Relaxed structures from a DFT study of interstitial H in amorphous In-Ga-Zn oxide (In:Ga:Zn = 1:3:2)

They can include metastable forms and reference structures, such as a clean host or a free molecule. Learned potentials proposed many of the starting structures, and made any amorphous part.

A periodic cell (Ga36HIn12O96Zn24, charge -1), relaxed in HSE06:
169
Lattice="12.9185 0 0 0 12.9185 0 0 0 12.9185" pbc="T T T"
O 2.541 2.257 0.044
Ga 10.37 4.817 0.224
O 10.88 12.012 0.234
O 2.04 5.127 0.364
Zn 4.793 8.616 0.403
O 4.686 10.678 0.441
O 6.757 3.067 0.541
Zn 6.417 1.201 0.795
O 7.201 12.381 0.824
Ga 11.153 1.744 0.874
Zn 7.372 5.994 0.893
O 1.342 7.887 0.875
O 11.435 3.581 1.14
H 9.604 10.116 1.102
O 0.692 10.831 1.128
In 2.774 11.349 1.189
O 11.522 8.084 1.271
O 5.455 5.32 1.445
O 9.249 5.57 1.399
O 7.306 9.706 1.354
In 9.143 12.091 1.375
O 12.649 0.828 1.492
Ga 12.236 11.965 1.464
Ga 6.111 11.093 1.569
Zn 1.526 1.633 1.674
O 9.801 1.154 1.959
Ga 5.688 3.59 2.078
Ga 0.07 7.372 2.095
O 2.584 0.146 2.338
O 4.818 8.23 2.319
Zn 10.391 9.312 2.275
In 2.275 4.77 2.403
O 7.253 7.016 2.503
O 5.898 1.687 2.58
O 0.986 3.187 2.69
O 3.903 3.466 2.825
Ga 12.27 4.004 2.766
O 0.136 5.686 2.759
Ga 5.272 6.5 2.841
O 2.649 10.205 2.933
O 11.59 10.901 2.943
Zn 6.766 8.804 2.985
Zn 9.04 6.469 3.126
Zn 2.961 8.25 3.238
O 5.782 10.871 3.317
O 3.259 6.268 3.416
Zn 0.687 10.313 3.437
O 8.778 11.615 3.37
O 0.641 8.358 3.544
O 6.786 3.929 3.633
O 9.893 8.167 3.725
Zn 10.054 1.795 3.825
Ga 6.82 2.128 4.076
O 11.037 3.575 4.067
Ga 10.378 11.58 4.219
Ga 2.404 12.826 4.152
Zn 4.117 10.457 4.289
Ga 3.778 2.699 4.474
Zn 7.26 11.23 4.505
O 5.791 6.374 4.614
O 0.818 11.959 4.599
O 11.085 0.259 4.658
O 2.331 1.6 4.839
O 8.378 1.655 4.804
O 8.868 5.488 4.851
O 7.348 9.172 4.892
Ga 7.057 5.096 5.077
Zn 0.034 7.367 5.054
O 3.86 8.71 5.053
O 3.779 12.12 5.061
Ga 9.152 8.825 5.244
O 5.367 1.994 5.286
Ga 10.477 4.768 5.429
Zn 3.292 5.739 5.376
O 9.954 10.494 5.643
Ga 12.598 0.006 5.661
O 3.195 3.883 5.751
O 11.716 6.087 5.867
In 5.713 8.095 5.921
O 1.546 6.603 6.105
O 6.786 12.209 6.076
Zn 4.865 0.162 6.233
O 12.644 8.886 6.356
Zn 8.055 0.785 6.496
O 12.773 1.549 6.556
O 6.377 4.322 6.588
In 1.879 2.454 6.753
O 4.196 6.722 6.829
O 9.457 7.988 6.835
In 2.696 8.165 6.82
O 10.385 3.873 7.041
O 2.284 10.216 6.991
Ga 5.475 2.786 7.127
O 6.942 6.922 7.128
O 9.77 0.307 7.231
Zn 0.301 5.521 7.189
O 3.885 1.603 7.34
O 12.451 11.783 7.298
O 5.502 9.665 7.363
Ga 0.518 10.186 7.366
In 10.872 1.978 7.643
In 11.375 7.878 7.629
Ga 6.448 11.217 7.622
In 10.127 11.25 7.612
O 6.855 1.675 7.803
O 0.818 3.848 7.848
In 5.495 5.722 8.057
Ga 8.28 7.501 8.173
O 4.919 12.222 8.154
O 8.106 11.037 8.37
In 3.825 10.399 8.544
O 4.832 3.825 8.598
Zn 10.531 5.042 8.623
O 12.166 6.335 8.687
O 10.719 9.567 8.659
Zn 0.215 0.086 8.773
Ga 3.404 0.621 8.842
O 1.648 1.426 8.753
O 3.029 8.458 8.925
O 0.346 9.452 9.111
O 9.132 6.194 9.168
O 12.007 1.584 9.367
O 9.331 2.2 9.388
Ga 0.414 2.949 9.413
O 2.608 11.915 9.422
Ga 7.603 1.621 9.474
O 7.718 8.394 9.673
O 5.433 6.768 9.84
O 11.565 4.025 9.942
Ga 1.634 8.481 10.073
Ga 11.727 10.178 10.087
Ga 8.489 11.451 10.129
O 10.302 11.633 10.096
Ga 5.963 8.495 10.247
O 5.212 10.205 10.214
Ga 4.898 3.135 10.256
O 7.363 0.007 10.354
O 3.955 1.54 10.365
O 12.832 11.801 10.468
O 6.719 2.865 10.57
Zn 12.688 5.59 10.616
Ga 10.466 2.767 10.702
O 1.115 3.914 10.8
Zn 8.284 6.758 10.822
Ga 1.679 11.452 10.928
O 1.18 6.952 10.974
Zn 11.29 12.743 11.358
O 4.154 4.241 11.476
O 1.87 9.722 11.459
In 5.905 11.697 11.525
Zn 5.096 6.003 11.635
O 11.815 9.132 11.608
O 7.792 10.679 11.624
O 9.371 3.781 11.919
O 7.111 5.565 11.906
O 11.054 1.601 11.973
Ga 2.427 3.836 12.035
Ga 7.518 3.767 11.98
Ga 3.462 0.971 12.084
O 11.379 6.018 12.14
O 6.308 8.287 12.091
O 3.842 7.293 12.325
O 9.113 7.876 12.258
O 2.38 12.425 12.293
O 5.104 0.386 12.517
Ga 10.914 7.767 12.468
Ga 2.144 6.818 12.551
Ga 7.851 9.138 12.629
Zn 0.441 9.358 12.815

A periodic cell (Ga36In12O96Zn24), relaxed in r2SCAN:
168
Lattice="12.9185 0 0 0 12.9185 0 0 0 12.9185" pbc="T T T"
O 2.456 2.268 0.045
Ga 10.373 4.827 0.183
O 10.69 11.789 0.301
O 1.989 5.148 0.373
Zn 4.751 8.632 0.377
O 4.727 10.66 0.433
O 6.749 3.077 0.532
Zn 6.285 1.242 0.77
Zn 7.426 6.055 0.825
O 7.13 12.449 0.755
Ga 11.139 1.82 0.878
O 1.401 7.928 0.952
O 11.484 3.629 1.113
O 11.507 8.091 1.243
O 0.629 10.813 1.218
In 2.768 11.33 1.161
O 12.588 0.788 1.414
O 5.491 5.356 1.397
O 9.261 5.55 1.391
O 7.653 9.886 1.381
In 9.034 12.287 1.435
Ga 6.174 11.082 1.536
Ga 12.131 11.937 1.455
Zn 1.464 1.609 1.66
O 9.786 1.276 1.988
Ga 5.706 3.629 2.066
Ga 0.072 7.339 2.052
O 2.539 0.125 2.315
O 4.957 8.275 2.278
In 2.282 4.774 2.407
O 7.31 7.057 2.45
O 5.887 1.709 2.588
O 0.97 3.176 2.677
O 3.916 3.495 2.806
Ga 12.275 4.031 2.777
O 0.171 5.711 2.823
Ga 5.39 6.533 2.8
Zn 11.003 9.114 2.808
Zn 6.928 8.863 2.937
O 2.653 10.122 2.899
O 11.424 10.986 2.95
Zn 9.039 6.4 3.127
Zn 3.162 8.255 3.153
O 5.779 10.843 3.267
O 3.284 6.32 3.366
Zn 0.745 10.354 3.417
O 8.665 11.762 3.397
O 0.047 8.526 3.495
O 6.781 3.963 3.635
O 9.822 8.086 3.807
Zn 10.048 1.885 3.871
Ga 6.813 2.153 4.082
O 11.031 3.636 4.075
Ga 2.386 12.86 4.138
Zn 4.122 10.478 4.285
Ga 10.258 11.689 4.252
Ga 3.779 2.719 4.457
Zn 7.172 11.267 4.525
O 5.811 6.408 4.594
O 0.802 11.965 4.577
O 11.072 0.326 4.653
O 2.313 1.632 4.809
O 8.375 1.714 4.838
O 8.844 5.495 4.876
O 7.319 9.216 4.882
Zn 12.891 7.404 5.042
O 3.85 8.735 5.022
O 3.791 12.152 5.007
Ga 7.037 5.106 5.109
O 5.351 2.012 5.289
Zn 3.304 5.765 5.323
Ga 9.098 8.844 5.283
Ga 10.458 4.804 5.463
O 9.931 10.513 5.625
Ga 12.58 0.008 5.662
O 3.19 3.915 5.729
O 11.673 6.141 5.92
In 5.696 8.117 5.918
O 1.518 6.611 5.989
O 6.734 12.248 6.085
Zn 4.824 0.185 6.245
O 12.68 8.87 6.419
Zn 8.017 0.812 6.509
O 12.754 1.566 6.541
O 6.327 4.348 6.607
In 1.849 2.476 6.737
O 4.158 6.745 6.804
In 2.636 8.184 6.782
O 9.417 8.036 6.87
O 2.274 10.255 6.963
Ga 5.421 2.809 7.13
O 10.368 3.894 7.062
O 9.734 0.295 7.201
Zn 0.324 5.555 7.17
O 6.912 6.934 7.15
O 3.83 1.609 7.33
O 12.423 11.803 7.312
O 5.47 9.686 7.354
Ga 0.514 10.216 7.398
In 10.838 1.975 7.621
In 11.345 7.843 7.642
Ga 6.409 11.24 7.628
In 10.113 11.241 7.621
O 6.801 1.689 7.796
O 0.792 3.874 7.835
In 5.434 5.747 8.079
Ga 8.247 7.529 8.196
O 4.874 12.238 8.173
O 8.075 11.017 8.35
In 3.787 10.396 8.548
O 4.762 3.837 8.609
Zn 10.553 5.046 8.646
O 12.22 6.335 8.71
O 10.717 9.554 8.672
Zn 0.159 0.097 8.826
Ga 3.348 0.628 8.844
O 1.591 1.439 8.769
O 2.985 8.441 8.908
O 9.197 6.261 9.167
O 0.373 9.543 9.165
O 11.953 1.611 9.386
O 9.296 2.197 9.363
Ga 0.388 2.973 9.406
O 2.544 11.918 9.422
Ga 7.562 1.637 9.462
O 7.685 8.396 9.715
O 5.386 6.767 9.887
O 11.555 4.029 9.974
Ga 1.626 8.498 10.101
Ga 11.707 10.191 10.096
Ga 8.438 11.46 10.107
O 10.255 11.636 10.087
O 5.153 10.185 10.236
O 7.303 0.014 10.325
Ga 4.863 3.143 10.27
Ga 5.928 8.488 10.293
O 3.905 1.551 10.363
O 12.765 11.826 10.537
O 6.69 2.878 10.567
Zn 12.695 5.604 10.613
Ga 10.474 2.704 10.672
O 1.115 3.96 10.775
Zn 8.302 6.758 10.812
Ga 1.623 11.444 10.932
O 1.138 6.998 11.03
O 4.144 4.231 11.528
O 1.874 9.73 11.518
In 5.849 11.73 11.506
Zn 11.172 12.651 11.458
O 11.808 9.162 11.627
O 7.742 10.694 11.6
Zn 5.1 5.972 11.689
O 9.383 3.765 11.898
O 7.128 5.569 11.875
O 10.94 1.521 12.004
Ga 7.528 3.762 11.97
Ga 2.392 3.857 12.042
Ga 3.37 0.987 12.071
O 11.384 6.04 12.123
O 6.312 8.299 12.155
O 3.838 7.293 12.321
O 9.099 7.885 12.267
O 2.311 12.421 12.307
Ga 10.899 7.782 12.448
O 5 0.39 12.529
Ga 2.137 6.84 12.575
Ga 7.859 9.171 12.609
Zn 0.422 9.364 12.849

A periodic cell (Ga36HIn12O96Zn24, charge +1), relaxed in r2SCAN:
169
Lattice="12.9185 0 0 0 12.9185 0 0 0 12.9185" pbc="T T T"
O 2.448 2.281 0.049
Ga 10.511 4.777 0.133
O 10.749 11.829 0.227
O 2.103 5.187 0.358
Zn 4.745 8.861 0.48
O 6.677 3.171 0.647
Zn 6.794 6.648 0.609
Zn 6.49 1.319 0.679
O 4.728 10.893 0.665
O 7.132 12.364 0.661
Ga 11.072 1.726 0.883
H 9.251 6.537 0.901
O 1.344 7.92 0.918
O 11.438 3.546 1.14
O 11.501 8.146 1.235
O 0.609 10.805 1.192
In 2.675 11.345 1.173
O 9.523 5.731 1.38
O 8.654 9.894 1.386
In 9.024 12.061 1.392
O 12.558 0.769 1.468
O 5.33 5.587 1.486
Ga 12.106 11.91 1.457
Zn 1.437 1.583 1.655
O 9.683 1.166 1.926
Ga 5.77 11.988 1.916
Ga 5.623 3.879 2.014
Ga 0.013 7.368 2.083
O 7.546 7.398 2.151
O 2.572 0.157 2.313
Zn 10.253 9.207 2.299
In 2.233 4.744 2.39
O 4.804 8.354 2.357
O 5.95 0.84 2.584
O 0.973 3.144 2.706
O 3.947 3.392 2.725
O 0.127 5.662 2.706
Ga 12.253 3.975 2.788
Zn 6.865 9.023 2.81
O 11.416 10.829 2.898
Ga 4.996 6.647 2.955
O 2.607 10.237 2.96
Zn 8.913 6.535 3.2
O 5.966 10.739 3.216
Zn 2.754 8.288 3.274
Zn 0.587 10.309 3.412
O 8.698 11.8 3.44
O 6.691 3.66 3.505
O 3.17 6.282 3.457
O 0.62 8.348 3.541
Zn 9.97 1.765 3.818
O 9.997 8.069 3.832
Ga 6.701 1.824 3.967
O 11.001 3.533 4.051
Ga 2.399 12.714 4.118
Zn 4.213 10.353 4.194
Ga 10.316 11.601 4.224
Ga 3.718 2.624 4.409
O 6.015 6.393 4.443
O 11.096 0.269 4.585
Zn 7.299 11.185 4.602
O 0.788 11.9 4.595
O 8.798 5.349 4.736
O 2.318 1.485 4.834
O 8.292 1.676 4.793
Ga 7.008 4.891 4.946
O 7.396 9.15 4.867
O 3.918 12.077 4.859
O 3.902 8.647 5
Zn 12.874 7.398 5.064
O 5.295 1.916 5.212
Ga 9.19 8.801 5.287
Ga 10.447 4.745 5.399
Zn 3.137 5.7 5.451
Ga 12.575 0 5.636
O 3.063 3.842 5.615
O 9.917 10.505 5.649
O 11.697 6.057 5.839
In 5.784 8.066 5.889
O 1.507 6.655 6.123
O 6.74 12.235 6.077
Zn 4.778 0.113 6.222
O 12.601 8.927 6.331
Zn 8.015 0.812 6.502
O 12.736 1.55 6.53
O 6.248 4.302 6.482
In 1.823 2.414 6.72
O 4.223 6.68 6.757
In 2.751 8.191 6.813
O 9.468 7.951 6.873
O 10.342 3.888 7.03
O 2.325 10.242 6.979
Ga 5.448 2.755 7.12
O 9.746 0.312 7.165
Zn 0.267 5.503 7.154
O 6.951 6.93 7.192
O 3.868 1.614 7.333
Ga 0.548 10.205 7.321
O 12.436 11.786 7.294
O 5.503 9.647 7.366
In 10.836 1.982 7.616
Ga 6.429 11.222 7.611
In 10.125 11.264 7.622
In 11.402 7.897 7.674
O 6.829 1.686 7.833
O 0.803 3.845 7.83
In 5.503 5.743 8.075
O 4.888 12.217 8.149
Ga 8.293 7.527 8.232
O 8.083 11.033 8.36
O 4.885 3.839 8.63
Zn 10.547 5.03 8.617
In 3.862 10.378 8.627
O 1.616 1.408 8.745
O 12.193 6.318 8.694
O 10.67 9.553 8.692
Zn 0.165 0.084 8.779
Ga 3.385 0.619 8.851
O 3.046 8.443 8.934
O 0.348 9.459 9.079
O 9.152 6.176 9.178
O 11.965 1.596 9.369
O 9.292 2.214 9.369
Ga 0.396 2.944 9.397
O 2.604 11.907 9.431
Ga 7.571 1.631 9.519
O 7.768 8.374 9.793
O 5.426 6.87 9.876
O 11.55 4.028 9.97
O 10.292 11.683 10.027
Ga 1.634 8.508 10.069
Ga 11.733 10.205 10.052
Ga 8.474 11.48 10.107
Ga 4.905 3.125 10.288
O 7.341 0.018 10.407
O 3.926 1.555 10.376
Ga 6.044 8.542 10.418
O 5.217 10.201 10.391
O 12.801 11.811 10.485
Zn 12.776 5.59 10.554
Ga 10.462 2.721 10.671
O 6.714 2.855 10.694
O 1.129 3.947 10.753
Zn 8.343 6.689 10.828
Ga 1.655 11.473 10.925
O 1.237 6.976 10.994
Zn 11.219 12.686 11.404
O 4.143 4.242 11.508
Zn 4.905 6.021 11.509
O 1.874 9.744 11.48
O 11.85 9.151 11.57
O 7.866 10.635 11.593
In 5.977 11.713 11.725
O 9.356 3.81 11.941
O 7.036 5.626 11.901
O 10.958 1.549 11.985
Ga 2.386 3.857 12.037
Ga 3.408 1.003 12.103
Ga 7.502 3.861 12.053
O 11.535 5.997 12.125
O 9.209 7.735 12.288
O 2.322 12.453 12.303
O 3.908 7.441 12.377
Ga 11.036 7.74 12.392
O 6.457 8.408 12.395
O 5.055 0.485 12.597
Ga 2.196 6.903 12.581
Ga 8.149 9.203 12.681
Zn 0.434 9.377 12.823

A periodic cell (Ga36HIn12O96Zn24, charge +1), relaxed in HSE06:
169
Lattice="12.9185 0 0 0 12.9185 0 0 0 12.9185" pbc="T T T"
O 2.463 2.273 0.03
Ga 10.509 4.779 0.14
O 10.764 11.873 0.231
O 2.117 5.179 0.352
Zn 4.746 8.858 0.487
O 6.659 3.158 0.647
Zn 6.795 6.658 0.625
Zn 6.463 1.302 0.68
O 4.72 10.896 0.688
O 7.138 12.348 0.661
Ga 11.077 1.723 0.874
H 9.252 6.539 0.91
O 1.329 7.908 0.901
O 11.432 3.544 1.141
O 11.501 8.132 1.238
O 0.619 10.818 1.184
In 2.678 11.361 1.186
O 8.721 9.922 1.331
O 9.528 5.735 1.38
In 9.034 12.065 1.382
O 12.562 0.776 1.463
O 5.351 5.588 1.512
Ga 12.116 11.918 1.457
Zn 1.44 1.587 1.64
O 9.692 1.159 1.915
Ga 5.794 11.958 1.92
Ga 5.626 3.876 2.018
Ga 0.017 7.363 2.081
O 7.596 7.436 2.129
O 2.563 0.159 2.324
Zn 10.253 9.203 2.298
In 2.228 4.741 2.377
O 4.814 8.332 2.367
O 5.955 0.815 2.583
O 0.978 3.151 2.695
O 3.948 3.406 2.737
O 0.131 5.653 2.683
Ga 12.257 3.97 2.781
Zn 6.812 8.972 2.872
O 11.434 10.835 2.895
Ga 4.967 6.626 2.974
O 2.608 10.227 2.951
Zn 8.925 6.543 3.204
O 5.965 10.729 3.234
Zn 2.747 8.286 3.304
Zn 0.593 10.31 3.405
O 8.715 11.774 3.423
O 6.688 3.654 3.507
O 3.154 6.267 3.463
O 0.619 8.339 3.541
Zn 9.968 1.751 3.81
O 9.988 8.086 3.846
Ga 6.693 1.818 3.96
O 11.005 3.523 4.039
Ga 2.391 12.733 4.128
Zn 4.196 10.364 4.201
Ga 10.324 11.587 4.218
Ga 3.717 2.639 4.42
O 6.027 6.404 4.436
O 11.088 0.254 4.6
Zn 7.316 11.181 4.598
O 0.787 11.911 4.591
O 8.8 5.336 4.728
O 2.322 1.5 4.842
O 8.282 1.651 4.775
Ga 7.009 4.893 4.942
O 7.391 9.142 4.897
O 3.89 12.077 4.88
O 3.905 8.648 5.014
Zn 12.87 7.406 5.082
O 5.292 1.921 5.203
Ga 9.19 8.803 5.307
Ga 10.45 4.725 5.388
Zn 3.11 5.702 5.475
O 3.049 3.845 5.623
Ga 12.573 12.916 5.638
O 9.905 10.512 5.653
O 11.709 6.023 5.806
In 5.778 8.066 5.904
O 6.746 12.228 6.077
Zn 4.786 0.12 6.215
O 1.505 6.679 6.153
O 12.576 8.928 6.343
Zn 8.021 0.813 6.499
O 12.74 1.544 6.53
O 6.241 4.306 6.471
In 1.822 2.416 6.721
O 4.222 6.682 6.764
In 2.763 8.193 6.832
O 9.474 7.951 6.893
O 10.346 3.87 7.019
O 2.312 10.224 6.996
Ga 5.462 2.761 7.125
Zn 0.244 5.5 7.15
O 9.751 0.322 7.183
O 6.939 6.929 7.194
O 3.885 1.625 7.332
Ga 0.537 10.198 7.327
O 12.443 11.784 7.288
O 5.497 9.652 7.371
In 10.848 1.982 7.622
Ga 6.429 11.222 7.608
In 10.116 11.276 7.617
In 11.398 7.924 7.704
O 6.841 1.696 7.836
O 0.808 3.847 7.826
In 5.498 5.749 8.076
O 4.886 12.213 8.143
Ga 8.286 7.504 8.232
O 8.083 11.051 8.36
O 4.913 3.849 8.632
Zn 10.523 5.021 8.608
In 3.865 10.384 8.631
O 1.63 1.409 8.723
O 12.159 6.323 8.68
O 10.678 9.587 8.688
Zn 0.175 0.089 8.767
Ga 3.394 0.623 8.841
O 3.044 8.461 8.94
O 0.333 9.443 9.078
O 9.114 6.145 9.176
O 11.981 1.601 9.353
O 9.295 2.219 9.381
Ga 0.397 2.947 9.388
O 2.619 11.912 9.437
Ga 7.577 1.637 9.524
O 7.764 8.363 9.782
O 5.43 6.878 9.87
O 11.541 4.027 9.96
O 10.294 11.683 10.045
Ga 1.629 8.509 10.067
Ga 11.732 10.216 10.062
Ga 8.479 11.489 10.106
Ga 4.907 3.127 10.282
O 7.352 0.024 10.408
O 3.924 1.563 10.365
Ga 6.05 8.549 10.419
O 5.219 10.203 10.393
O 12.812 11.813 10.475
Zn 12.763 5.589 10.552
Ga 10.449 2.744 10.682
O 6.712 2.856 10.699
O 1.118 3.937 10.755
Zn 8.33 6.686 10.831
Ga 1.662 11.475 10.923
O 1.244 6.971 10.982
Zn 11.23 12.705 11.397
O 4.129 4.249 11.481
Zn 4.9 6.029 11.499
O 1.861 9.746 11.467
O 11.843 9.152 11.573
O 7.848 10.621 11.567
In 5.99 11.707 11.716
O 7.027 5.622 11.916
O 10.971 1.571 11.976
O 9.346 3.814 11.956
Ga 2.385 3.851 12.026
Ga 3.415 0.993 12.084
Ga 7.491 3.86 12.063
O 11.52 5.999 12.122
O 9.209 7.737 12.275
O 2.336 12.445 12.302
O 3.902 7.432 12.392
Ga 11.03 7.743 12.398
O 6.458 8.414 12.396
O 5.064 0.469 12.556
Ga 2.19 6.895 12.574
Ga 8.155 9.205 12.675
Zn 0.437 9.381 12.822

A periodic cell (Ga36HIn12O96Zn24, charge +1), relaxed in r2SCAN:
169
Lattice="12.9185 0 0 0 12.9185 0 0 0 12.9185" pbc="T T T"
O 2.459 2.275 0.025
O 10.746 11.818 0.22
Ga 10.322 4.843 0.27
Zn 4.776 8.893 0.312
O 2.102 5.187 0.36
Zn 6.435 1.278 0.745
O 6.651 3.125 0.655
Zn 7.404 6.404 0.728
O 4.68 10.888 0.659
O 7.12 12.319 0.67
Ga 11.046 1.764 0.889
O 1.376 7.93 0.926
O 11.366 3.582 1.178
O 11.533 8.123 1.201
O 0.599 10.808 1.168
In 2.662 11.312 1.245
O 8.725 9.825 1.32
O 5.475 5.622 1.394
O 9.15 5.658 1.377
Ga 12.121 11.947 1.427
In 9.023 12.061 1.385
O 12.546 0.807 1.459
Zn 1.43 1.625 1.607
O 9.685 1.136 1.945
Ga 5.775 11.882 1.934
Ga 5.633 3.928 2.002
Ga 0.042 7.353 2.063
O 2.55 0.187 2.278
O 4.599 8.445 2.272
Zn 10.405 9.254 2.257
In 2.275 4.789 2.404
O 7.204 7.388 2.38
O 5.956 0.737 2.633
O 0.992 3.183 2.667
O 3.968 3.399 2.698
H 5.016 9.244 2.701
Ga 12.262 3.985 2.783
O 0.124 5.679 2.756
Ga 5.342 6.787 2.817
Zn 7.524 9.211 2.831
O 11.442 10.87 2.898
Zn 8.926 6.483 3.119
O 2.518 10.26 3.108
O 6.039 10.527 3.087
Zn 2.727 8.268 3.285
O 3.293 6.323 3.357
Zn 0.534 10.325 3.43
O 8.664 11.613 3.422
O 6.69 3.668 3.508
O 0.562 8.35 3.537
O 9.775 8.166 3.718
Zn 9.994 1.796 3.823
Ga 6.702 1.824 3.952
O 11.017 3.541 4.067
Ga 2.385 12.816 4.074
Ga 10.287 11.6 4.229
Ga 3.751 2.685 4.403
O 5.873 6.342 4.52
O 11.074 0.263 4.586
Zn 7.104 11.188 4.582
O 0.813 11.946 4.621
O 8.79 5.381 4.742
O 2.324 1.568 4.806
O 8.3 1.631 4.754
O 3.901 12.14 4.848
Ga 7.003 4.91 4.96
Zn 0.026 7.305 5.037
O 7.402 9.196 4.967
Zn 3.411 10.383 5.037
O 3.787 8.555 5.069
O 5.309 1.94 5.204
Zn 3.342 5.748 5.316
Ga 9.19 8.829 5.318
Ga 10.432 4.75 5.405
Ga 12.566 0.028 5.638
O 3.138 3.893 5.628
O 10.042 10.472 5.658
O 11.684 6.066 5.849
In 5.747 8.079 5.891
O 1.543 6.515 6.067
O 6.715 12.273 6.063
Zn 4.787 0.174 6.215
O 12.745 8.838 6.358
Zn 8.037 0.824 6.488
O 12.738 1.579 6.519
O 6.309 4.306 6.518
In 1.85 2.449 6.714
O 4.24 6.656 6.824
O 9.506 7.92 6.851
In 2.67 8.02 6.922
O 2.371 10.184 6.883
O 10.341 3.883 7.031
Ga 5.458 2.78 7.124
O 9.761 0.32 7.167
Zn 0.271 5.466 7.156
O 6.943 6.969 7.191
O 3.877 1.632 7.33
O 5.453 9.701 7.311
Ga 0.578 10.206 7.31
O 12.474 11.781 7.284
In 11.434 7.868 7.645
Ga 6.421 11.247 7.595
In 10.157 11.273 7.62
In 10.854 1.99 7.652
O 6.84 1.687 7.811
O 0.813 3.827 7.854
In 5.547 5.743 8.121
O 4.868 12.224 8.149
Ga 8.312 7.536 8.205
O 8.087 11.033 8.313
O 4.892 3.838 8.636
Zn 10.558 5.03 8.614
O 1.633 1.39 8.724
O 12.213 6.306 8.703
O 10.72 9.546 8.654
In 3.876 10.361 8.652
Zn 0.194 0.062 8.791
Ga 3.391 0.608 8.842
O 3.017 8.446 8.96
O 9.142 6.164 9.14
O 0.397 9.502 9.076
O 11.994 1.562 9.381
O 9.306 2.217 9.387
Ga 0.407 2.919 9.416
O 2.582 11.877 9.415
Ga 7.576 1.649 9.497
O 7.78 8.399 9.75
O 5.459 6.836 9.932
O 11.545 4.009 9.963
Ga 11.744 10.191 10.049
O 10.305 11.68 9.992
Ga 1.604 8.495 10.107
Ga 8.482 11.501 10.056
Ga 4.888 3.127 10.294
O 7.336 0.021 10.352
O 3.91 1.55 10.368
Ga 6.063 8.523 10.409
O 5.233 10.197 10.377
O 12.803 11.796 10.509
Zn 12.732 5.55 10.62
O 6.701 2.841 10.678
Ga 10.428 2.765 10.724
O 1.123 3.932 10.773
Zn 8.32 6.665 10.78
Ga 1.662 11.457 10.944
O 1.192 6.964 11.02
Zn 11.215 12.7 11.382
O 4.164 4.255 11.523
O 11.846 9.104 11.546
O 1.874 9.726 11.5
O 7.907 10.7 11.575
Zn 5.045 6.02 11.678
In 5.999 11.735 11.694
O 7.075 5.595 11.9
O 10.94 1.548 11.994
O 9.326 3.782 11.977
Ga 2.409 3.865 12.036
Ga 3.406 0.979 12.097
Ga 7.478 3.807 12.058
O 11.453 5.944 12.188
O 9.188 7.761 12.183
O 6.475 8.443 12.34
O 2.337 12.424 12.323
O 3.905 7.439 12.351
Ga 10.991 7.7 12.38
O 5.071 0.485 12.554
Ga 2.206 6.896 12.579
Ga 8.154 9.214 12.578
Zn 0.408 9.357 12.822
